Relaxed structures: P213 OsSi(100) on P213 RuSi(100)

1 cell of OsSi(100) on 1 of RuSi(100), with [010] along [010]; the film is strained by −0.9% and −0.9% in the plane and +1.4% along its normal. The learned potential PET-MAD placed the film on the substrate, for up to three pairs of terminations. DFT then relaxed up to 6 Å on each side of the interface, with the rest of the substrate held and the rest of the film rigid, and the same atoms of each slab alone.

The interface (20 Os, 20 Ru and 40 Si atoms), relaxed in r2SCAN+rVV10:
80
Lattice="4.7012 0 0 0 4.7012 0 0 0 60.48" pbc="T T F"
Ru 0.489 2.013 7.391
Si 2.884 2.802 7.423
Si 0.423 4.338 8.119
Ru 2.851 0.481 8.273
Si 4.277 1.938 9.613
Ru 1.84 2.915 9.606
Si 1.954 0.434 10.486
Ru 4.151 4.15 10.625
Ru 0.548 1.787 11.845
Si 2.766 2.766 11.997
Si 0.413 4.288 12.817
Ru 2.915 0.565 12.969
Ru 1.786 2.915 14.19
Si 4.288 1.938 14.342
Si 1.938 0.413 15.168
Ru 4.136 4.136 15.32
Ru 0.565 1.786 16.541
Si 2.763 2.763 16.693
Si 0.413 4.288 17.518
Ru 2.915 0.565 17.67
Ru 1.786 2.915 18.891
Si 4.288 1.938 19.043
Si 1.938 0.413 19.869
Ru 4.136 4.136 20.021
Ru 0.565 1.786 21.242
Si 2.763 2.763 21.394
Si 0.413 4.288 22.22
Ru 2.915 0.565 22.372
Ru 1.786 2.915 23.593
Si 4.288 1.938 23.745
Si 1.939 0.412 24.565
Ru 4.138 4.137 24.716
Ru 0.565 1.783 25.938
Si 2.763 2.761 26.08
Si 0.414 4.285 26.91
Ru 2.918 0.561 27.06
Ru 1.788 2.915 28.277
Si 4.29 1.942 28.423
Si 1.947 0.404 29.241
Ru 4.13 4.127 29.418
Os 0.586 1.769 30.631
Si 2.78 2.755 30.802
Si 0.421 4.267 31.599
Os 2.944 0.557 31.808
Os 1.76 2.911 33.015
Si 4.28 1.927 33.219
Si 1.929 0.4 34.004
Os 4.107 4.117 34.214
Os 0.601 1.766 35.418
Si 2.779 2.75 35.625
Si 0.424 4.275 36.413
Os 2.952 0.562 36.62
Os 1.758 2.915 37.82
Si 4.286 1.921 38.031
Si 1.939 0.401 38.821
Os 4.113 4.108 39.027
Os 0.602 1.761 40.23
Si 2.777 2.749 40.435
Si 0.424 4.275 41.226
Os 2.952 0.562 41.433
Os 1.758 2.915 42.633
Si 4.286 1.921 42.844
Si 1.939 0.401 43.634
Os 4.113 4.108 43.839
Os 0.602 1.761 45.042
Si 2.777 2.749 45.248
Si 0.424 4.275 46.038
Os 2.952 0.562 46.246
Os 1.758 2.915 47.445
Si 4.286 1.921 47.656
Si 1.939 0.401 48.446
Os 4.131 4.111 48.628
Os 0.577 1.775 49.844
Si 2.752 2.781 50.032
Os 2.891 0.56 50.92
Si 0.45 4.261 50.855
Os 1.855 2.807 52.256
Si 4.301 1.907 52.51
Os 4.219 4.281 53.116
Si 1.832 0.444 53.152

The strained slab of P213 OsSi(100) alone (20 Os and 20 Si atoms), relaxed in r2SCAN+rVV10:
40
Lattice="4.7012 0 0 0 4.7012 0 0 0 35.84" pbc="T T F"
Si 2.812 2.744 6.746
Os 0.444 1.912 6.815
Si 0.481 4.239 7.338
Os 2.904 0.432 7.692
Os 1.827 2.908 9.016
Si 4.268 1.921 9.065
Si 1.967 0.434 9.909
Os 4.136 4.115 10.107
Os 0.593 1.762 11.323
Si 2.794 2.742 11.499
Si 0.428 4.267 12.301
Os 2.957 0.554 12.508
Os 1.762 2.906 13.708
Si 4.291 1.913 13.919
Si 1.944 0.393 14.709
Os 4.117 4.1 14.914
Os 0.606 1.753 16.117
Si 2.781 2.74 16.323
Si 0.428 4.267 17.114
Os 2.957 0.554 17.321
Os 1.762 2.906 18.521
Si 4.291 1.913 18.732
Si 1.944 0.393 19.521
Os 4.117 4.1 19.727
Os 0.606 1.753 20.93
Si 2.781 2.74 21.136
Si 0.428 4.267 21.926
Os 2.957 0.554 22.133
Os 1.762 2.906 23.333
Si 4.291 1.913 23.544
Si 1.944 0.393 24.334
Os 4.136 4.103 24.515
Os 0.582 1.766 25.732
Si 2.757 2.772 25.92
Si 0.455 4.252 26.743
Os 2.895 0.552 26.808
Os 1.859 2.798 28.143
Si 4.306 1.899 28.397
Si 1.837 0.436 29.04
Os 4.224 4.273 29.004
